Relaxed surfaces of Zr2V2C3 (C2/m)

Miller indices refer to the conventional cell with roughly a = 10.8 Å, b = 3.2 Å, c = 5.3 Å, beta = 108.2°. A slab's termination, or an adsorbate's site, needn't be the most stable one. Unless it was free, the lattice is the bulk crystal's, which may come from another functional.

A (31-1) slab (15 C, 10 V and 10 Zr atoms), relaxed in r2SCAN:
35
Lattice="6.1856 0 0 2.2263 6.0611 0 0 0 24.819" pbc="T T F"
C 5.814 3.04 7.741
C 2.256 6.041 7.704
Zr 4.321 1.342 7.844
V 1.03 1.713 7.75
C 2.562 2.978 7.763
Zr 4.105 4.617 7.822
V 7.332 4.385 8.094
V 5.655 3.084 9.833
Zr 0.278 0.065 10.1
C 4.543 1.42 10.073
Zr 2.645 2.778 10.13
C 7.149 4.426 10.097
C 4.172 4.489 10.078
V 5.685 5.819 10.326
V 4.018 4.531 12.129
Zr 4.822 1.485 12.391
C 2.926 2.861 12.41
Zr 7.216 4.236 12.428
C 2.556 5.93 12.434
C 5.523 5.852 12.385
V 1.834 1.19 12.69
V 2.393 5.963 14.493
C 1.68 1.232 14.741
C 4.889 1.295 14.722
Zr 3.207 2.943 14.689
C 7.495 4.301 14.746
Zr 5.574 5.656 14.719
V 6.382 2.637 14.986
V 4.706 1.336 16.725
Zr 1.747 1.104 16.997
Zr 7.717 4.379 16.975
C 3.29 2.744 17.056
C 6.224 2.681 17.078
V 4.822 4.008 17.069
C 5.822 5.742 17.115

A (001) slab (9 C, 6 V and 6 Zr atoms), relaxed in r2SCAN:
21
Lattice="3.1751 0 0 1.5876 5.4526 0 0 0 28.4488" pbc="T T F"
V 3.175 2.786 7.589
C 1.588 3.976 7.801
Zr 1.588 0.175 8.415
C 3.175 1.733 9.165
Zr 1.588 3.209 10.056
C 3.175 4.875 10.522
V 3.175 0.648 10.905
V 3.175 4.505 12.517
C 3.175 0.285 12.893
Zr 1.588 1.939 13.416
C 3.175 3.436 14.224
Zr 1.588 4.934 15.033
C 1.588 1.136 15.556
V 3.175 2.368 15.931
V 1.588 0.773 17.543
C 3.175 1.998 17.926
Zr 1.588 3.664 18.392
C 3.175 5.14 19.284
Zr 3.175 1.245 20.034
C 1.588 2.897 20.647
V 3.175 4.087 20.86

A (201) slab (12 C, 8 V and 8 Zr atoms), relaxed in r2SCAN:
28
Lattice="3.1751 0 0 1.5876 8.7549 0 0 0 26.6212" pbc="T T F"
V 1.588 8.681 7.609
C 3.175 7.54 7.778
Zr 1.588 5.927 8.545
C 3.175 4.292 8.59
Zr 1.588 2.675 8.82
C 3.175 0.911 9.276
V 3.175 8.436 9.728
V 3.175 4.419 10.648
C 1.588 3.176 11.012
Zr 3.175 1.507 11.505
C 3.175 8.578 11.723
Zr 1.588 6.864 11.935
C 3.175 5.211 12.497
V 1.588 3.974 12.889
V 3.175 8.715 13.733
C 1.588 7.478 14.124
Zr 3.175 5.825 14.686
C 1.588 4.112 14.898
Zr 3.175 2.427 15.116
C 1.588 0.759 15.609
V 1.588 8.27 15.973
V 1.588 4.254 16.893
C 3.175 3.023 17.345
Zr 1.588 1.26 17.801
C 1.588 8.398 18.031
Zr 3.175 6.763 18.076
C 1.588 5.15 18.843
V 3.175 4.008 19.012

A (101) slab (18 C, 12 V and 12 Zr atoms), relaxed in r2SCAN:
42
Lattice="3.1751 0 0 0 13.5859 0 0 0 25.4845" pbc="T T F"
C 1.588 1.789 7.623
C 1.588 8.518 7.554
Zr 0 10.359 7.589
V 0 2.967 7.722
C 1.588 11.988 7.656
V 0 7.338 7.8
Zr 0 0.014 7.98
Zr 1.588 5.218 9.547
C 0 3.454 9.611
V 1.588 2.154 9.725
C 0 6.932 9.667
V 1.588 11.65 9.719
C 0 10.359 9.799
Zr 1.588 8.633 9.957
Zr 0 0.132 11.52
C 1.588 1.84 11.708
V 0 6.572 11.703
C 1.588 11.994 11.695
C 1.588 5.274 11.799
V 0 10.698 11.798
Zr 0 3.524 11.895
Zr 1.588 8.677 13.59
V 1.588 1.503 13.686
C 0 6.927 13.686
C 0 0.207 13.79
V 1.588 5.629 13.782
C 0 10.361 13.776
Zr 1.588 12.069 13.964
Zr 0 3.568 15.528
C 1.588 1.842 15.685
V 0 0.55 15.766
C 1.588 5.269 15.817
V 0 10.047 15.76
Zr 0 6.983 15.937
C 1.588 8.747 15.874
Zr 1.588 12.187 17.504
V 1.588 4.863 17.685
C 0 0.213 17.828
V 1.588 9.233 17.762
Zr 1.588 1.842 17.895
C 0 3.682 17.931
C 0 10.412 17.862
